Relaxed crystal structures

Y2MoO7 (Immm), relaxed in r2SCAN+rVV10:
{"group": "Immm", "cell": {"a": 3.706, "b": 4.362, "c": 15.58}, "sites": [["Y", "4i", 0, 0, 0.3157], ["Mo", "2a", 0, 0, 0], ["O", "2b", 0, 0.5, 0.5], ["O", "4j", 0.5, 0, 0.2321], ["O", "8l", 0, 0.2754, 0.0946]]}

Y2MoO7 (P2/c), relaxed in r2SCAN+rVV10:
{"group": "P2/c", "cell": {"a": 8.278, "b": 5.818, "c": 5.438, "beta": 106.41}, "sites": [["Y", "4g", 0.3419, 0.2197, 0.4254], ["Mo", "2e", 0, 0.7959, 0.25], ["O", "2f", 0.5, 0.9642, 0.25], ["O", "4g", 0.1321, 0.3811, 0.6362], ["O", "4g", 0.1516, 0.0689, 0.0301], ["O", "4g", 0.4206, 0.4305, 0.1459]]}

Y2MoO7 (P21/c), relaxed in r2SCAN+rVV10:
{"group": "P2_1/c", "cell": {"a": 18.525, "b": 10.948, "c": 5.38, "beta": 96.87}, "sites": [["Y", "4e", 0.7908, 0.8599, -0.0779], ["Y", "4e", 0.7877, 0.377, -0.0685], ["Y", "4e", 0.9299, 0.8681, 0.5105], ["Y", "4e", 0.6599, 0.8811, 0.3375], ["Mo", "4e", 0.9207, 0.1099, -0.0614], ["Mo", "4e", 0.6529, 0.111, -0.0979], ["O", "4e", 0.8654, 0.7325, 0.7114], ["O", "4e", 0.7089, 0.7369, 0.1352], ["O", "4e", 0.858, 0.2206, 0.7945], ["O", "4e", 0.7196, 0.2151, 0.0692], ["O", "4e", 0.8491, -0.0122, 0.6864], ["O", "4e", 0.7377, -0.0159, 0.1784], ["O", "4e", 0.8815, 0.0297, 0.1803], ["O", "4e", 0.6928, 0.0253, 0.6566], ["O", "4e", 0.9814, 0.0455, 0.7308], ["O", "4e", 0.5967, 0.012, 0.0608], ["O", "4e", 0.9899, 0.1994, 0.1166], ["O", "4e", 0.59, 0.203, 0.7391], ["O", "4e", 0.5503, 0.8145, 0.596], ["O", "4e", 0.5063, 0.886, 0.6602]]}

Y2MoO7 (P21212), relaxed in r2SCAN+rVV10:
{"group": "P2_12_12", "cell": {"a": 5.289, "b": 5.291, "c": 37.762}, "sites": [["Y", "2a", 0, 0, 0.0409], ["Y", "2a", 0, 0, 0.2612], ["Y", "2a", 0, 0, 0.6026], ["Y", "2a", 0, 0, 0.8208], ["Y", "2b", 0, 0.5, 0.1101], ["Y", "2b", 0, 0.5, 0.3305], ["Y", "2b", 0, 0.5, 0.6697], ["Y", "2b", 0, 0.5, 0.8899], ["Mo", "2a", 0, 0, 0.1756], ["Mo", "2a", 0, 0, 0.401], ["Mo", "2a", 0, 0, 0.7354], ["Mo", "2a", 0, 0, 0.9554], ["O", "4c", 0.1307, 0.7321, 0.5128], ["O", "4c", 0.1713, 0.8288, 0.2085], ["O", "4c", 0.1711, 0.829, 0.9883], ["O", "4c", 0.172, 0.8281, 0.7681], ["O", "4c", 0.19, 0.8172, 0.429], ["O", "4c", 0.1998, 0.8287, 0.54], ["O", "4c", 0.2145, 0.2181, 0.3786], ["O", "4c", 0.2174, 0.2186, 0.6398], ["O", "4c", 0.2197, 0.2197, 0.1548], ["O", "4c", 0.2195, 0.2196, 0.7148], ["O", "4c", 0.2198, 0.2198, 0.9346], ["O", "4c", 0.2291, 0.2294, 0.2996], ["O", "4c", 0.2313, 0.2312, 0.0788], ["O", "4c", 0.2309, 0.2309, 0.8586]]}

Y2MoO7 (P21), relaxed in r2SCAN+rVV10:
{"group": "P2_1", "cell": {"a": 5.575, "b": 5.353, "c": 8.55, "beta": 83.98}, "sites": [["Y", "2a", 0.7788, 0.9702, 0.0127], ["Y", "2a", 0.2117, -0.02, 0.3139], ["Mo", "2a", 0.7691, 0.5301, 0.3087], ["O", "2a", 0.0267, 0.7445, 0.1468], ["O", "2a", 0.9212, 0.2672, 0.1943], ["O", "2a", 0.5686, 0.7614, 0.242], ["O", "2a", 0.9509, 0.6764, 0.4484], ["O", "2a", 0.6017, 0.3713, 0.4618], ["O", "2a", 0.4168, 0.3122, 0.1944], ["O", "2a", 0.3929, 0.1192, 0.0713]]}

Y2MoO7 (Cc), relaxed in r2SCAN+rVV10:
{"group": "Cc", "cell": {"a": 16.532, "b": 11.492, "c": 5.462, "beta": 106.17}, "sites": [["Y", "4a", 0, 0.0868, 0.25], ["Y", "4a", 0.0066, 0.637, 0.3081], ["Y", "4a", 0.1751, 0.1079, 0.9437], ["Y", "4a", 0.8294, 0.1143, 0.5687], ["Mo", "4a", 0.1598, 0.3734, 0.4167], ["Mo", "4a", 0.8391, 0.374, 0.0979], ["O", "4a", 0.094, 0.9711, 0.1038], ["O", "4a", 0.9046, 0.9828, 0.4038], ["O", "4a", 0.0862, 0.4768, 0.23], ["O", "4a", 0.9015, 0.4998, 0.1883], ["O", "4a", 0.1229, 0.297, 0.646], ["O", "4a", 0.881, 0.2787, 0.9043], ["O", "4a", 0.2118, 0.2997, 0.2109], ["O", "4a", 0.7814, 0.3007, 0.2952], ["O", "4a", 0.2455, 0.4527, 0.6256], ["O", "4a", 0.7502, 0.4435, 0.8653], ["O", "4a", 0.0529, 0.2609, 0.1861], ["O", "4a", 0.0531, 0.19, 0.9629], ["O", "4a", 0.9407, 0.3275, 0.4064], ["O", "4a", 0.941, 0.208, 0.4893]]}

Y2MoO7 (P21), relaxed in r2SCAN+rVV10:
{"group": "P2_1", "cell": {"a": 5.363, "b": 5.332, "c": 8.373, "beta": 93.94}, "sites": [["Y", "2a", 0.755, 0, 0.0008], ["Y", "2a", 0.3066, 0.017, 0.322], ["Mo", "2a", 0.7751, 0.5005, 0.2669], ["O", "2a", -0.0008, 0.7316, 0.1543], ["O", "2a", 0.5283, 0.2656, 0.1375], ["O", "2a", 1.0118, 0.2621, 0.1868], ["O", "2a", 0.5314, 0.7407, 0.1875], ["O", "2a", 0.8883, 0.6295, 0.4483], ["O", "2a", 0.6996, 0.2078, 0.4194], ["O", "2a", 0.496, 0.3838, 0.4267]]}

Y2MoO7 (P-1), relaxed in r2SCAN+rVV10:
{"group": "P-1", "cell": {"a": 5.189, "b": 5.244, "c": 8.943, "alpha": 92.24, "beta": 99.97, "gamma": 97.14}, "sites": [["Y", "2i", 0.7397, 0.2556, -0.0028], ["Y", "2i", 0.3385, 0.2861, 0.3146], ["Mo", "2i", 0.8423, 0.7821, 0.2586], ["O", "2i", 0.0244, 1.005, 0.1371], ["O", "2i", 0.5522, 0.5142, 0.1459], ["O", "2i", 0.0427, 0.5258, 0.1763], ["O", "2i", 0.5699, 1.0098, 0.1842], ["O", "2i", 0.0989, 0.9011, 0.4067], ["O", "2i", 0.7494, 0.5187, 0.4374], ["O", "2i", 0.5858, 0.7239, 0.4093]]}

Y2MoO7 (P21/c), no spin, relaxed in r2SCAN+rVV10:
{"group": "P2_1/c", "cell": {"a": 5.249, "b": 5.329, "c": 17.608, "beta": 99.87}, "sites": [["Y", "4e", 0.7448, 0.302, 0.25], ["Y", "4e", 0.3543, 0.3272, 0.4061], ["Mo", "4e", 0.8406, 0.8051, 0.3813], ["O", "4e", 0.022, 0.0331, 0.3196], ["O", "4e", 0.55, 0.5629, 0.3214], ["O", "4e", 0.0378, 0.552, 0.3388], ["O", "4e", 0.5717, 0.0535, 0.3448], ["O", "4e", 0.0789, 0.8731, 0.4566], ["O", "4e", 0.7327, 0.5276, 0.4708], ["O", "4e", 0.5861, 0.7605, 0.4567]]}

Y2MoO6 (Ccce), relaxed in r2SCAN+rVV10:
{"group": "Ccce", "origin": 2, "cell": {"a": 5.443, "b": 15.423, "c": 5.455}, "sites": [["Y", "8f", 0, 0.5735, 0.25], ["Mo", "4a", 0, 0.25, 0.25], ["O", "8h", 0.25, 0, 0.0072], ["O", "16i", 0.178, 0.1753, 0.4262]]}

Y2MoO7 (P-1), relaxed in r2SCAN+rVV10:
{"group": "P-1", "cell": {"a": 5.508, "b": 5.46, "c": 35.351, "alpha": 87.33, "beta": 90.09, "gamma": 89.96}, "sites": [["Y", "2i", 0.2507, 0.7275, 0.0769], ["Y", "2i", 0.7506, 0.2268, 0.0769], ["Y", "2i", 0.252, 0.2086, 0.1406], ["Y", "2i", 0.7521, 0.7074, 0.1406], ["Y", "2i", 0.2533, 0.1502, 0.2948], ["Y", "2i", 0.7538, 0.6715, 0.2945], ["Y", "2i", 0.2549, 0.6244, 0.3587], ["Y", "2i", 0.7542, 0.1624, 0.357], ["Mo", "2i", 0.2506, 0.249, 0], ["Mo", "2i", 0.247, 0.6939, 0.2174], ["Mo", "2i", 0.7476, 0.176, 0.2175], ["Mo", "2i", 0.251, 0.1655, 0.425], ["O", "2i", 0.4252, 0.4172, 0.0325], ["O", "2i", 0.0744, 0.0633, 0.0326], ["O", "2i", 0.9248, 0.5641, 0.0325], ["O", "2i", 0.5739, 0.918, 0.0326], ["O", "2i", 0.0009, -0.0396, 0.1089], ["O", "2i", 0.5009, -0.0253, 0.1089], ["O", "2i", 0.0013, 0.46, 0.1086], ["O", "2i", 0.5013, 0.4752, 0.1087], ["O", "2i", 0.436, 0.8764, 0.1859], ["O", "2i", 0.0818, 0.5258, 0.184], ["O", "2i", 0.936, 0.0123, 0.1858], ["O", "2i", 0.5822, 0.3638, 0.1841], ["O", "2i", 0.4184, 0.4976, 0.2483], ["O", "2i", 0.0727, 0.8549, 0.2516], ["O", "2i", 0.9189, 0.3541, 0.2484], ["O", "2i", 0.573, -0.0045, 0.2517], ["O", "2i", 0.0009, -0.0986, 0.3293], ["O", "2i", 0.5003, -0.1039, 0.3294], ["O", "2i", 0.0077, 0.406, 0.3237], ["O", "2i", 0.5085, 0.4005, 0.3234], ["O", "2i", 0.4976, 0.3275, 0.4017], ["O", "2i", 0.2487, 0.8585, 0.4105], ["O", "2i", 1.0032, 0.329, 0.4022], ["O", "2i", 0.2533, 0.1779, 0.4729], ["O", "2i", 0.7492, 0.7943, 0.4105], ["O", "2i", 0.7495, 0.7945, 0.4447], ["O", "2i", 0.752, 0.3392, 0.477], ["O", "2i", 0.7541, 0.3295, 0.511]]}

Y2MoO7 (P21/c), relaxed in r2SCAN+rVV10:
{"group": "P2_1/c", "cell": {"a": 5.683, "b": 5.135, "c": 16.468, "beta": 85.73}, "sites": [["Y", "4e", 0.7678, 0.9531, 0.2598], ["Y", "4e", 0.2269, 0.9643, 0.4114], ["Mo", "4e", 0.7915, 0.507, 0.4139], ["O", "4e", 0.0253, 0.7116, 0.3315], ["O", "4e", 0.9499, 0.2419, 0.3491], ["O", "4e", 0.569, 0.7045, 0.3759], ["O", "4e", 0.905, 0.7344, 0.488], ["O", "4e", 0.6431, 0.2724, 0.4772], ["O", "4e", 0.453, 0.2424, 0.3366], ["O", "4e", 0.3704, 0.0485, 0.2785]]}

Y2MoO6 (P-421m), relaxed in r2SCAN+rVV10:
{"group": "P-42_1m", "cell": {"a": 5.289, "c": 8.313}, "sites": [["Y", "2a", 0, 0, 0], ["Y", "2c", 0, 0.5, 0.6855], ["Mo", "2c", 0, 0.5, 0.2973], ["O", "4e", 0.2687, 0.7687, 0.1423], ["O", "4e", 0.2802, 0.7802, 0.7971], ["O", "4e", 0.1711, 0.6711, 0.447]]}

Y2MoO7 (P21), relaxed in r2SCAN+rVV10:
{"group": "P2_1", "cell": {"a": 5.638, "b": 3.983, "c": 11.104, "beta": 97.44}, "sites": [["Y", "2a", 0.2193, 0, 0.4433], ["Y", "2a", 0.2216, 0.0096, 0.7639], ["Mo", "2a", 0.2814, 0.079, 0.1219], ["O", "2a", 0.0296, 0.5012, 0.4098], ["O", "2a", 0.0628, 0.0028, 0.229], ["O", "2a", 0.1797, 0.0042, 0.9696], ["O", "2a", 0.3051, 0.5185, 0.1355], ["O", "2a", 0.4024, 0.5048, 0.8414], ["O", "2a", 0.4553, 0.1872, 0.6198], ["O", "2a", 0.4573, 0.816, 0.6229]]}
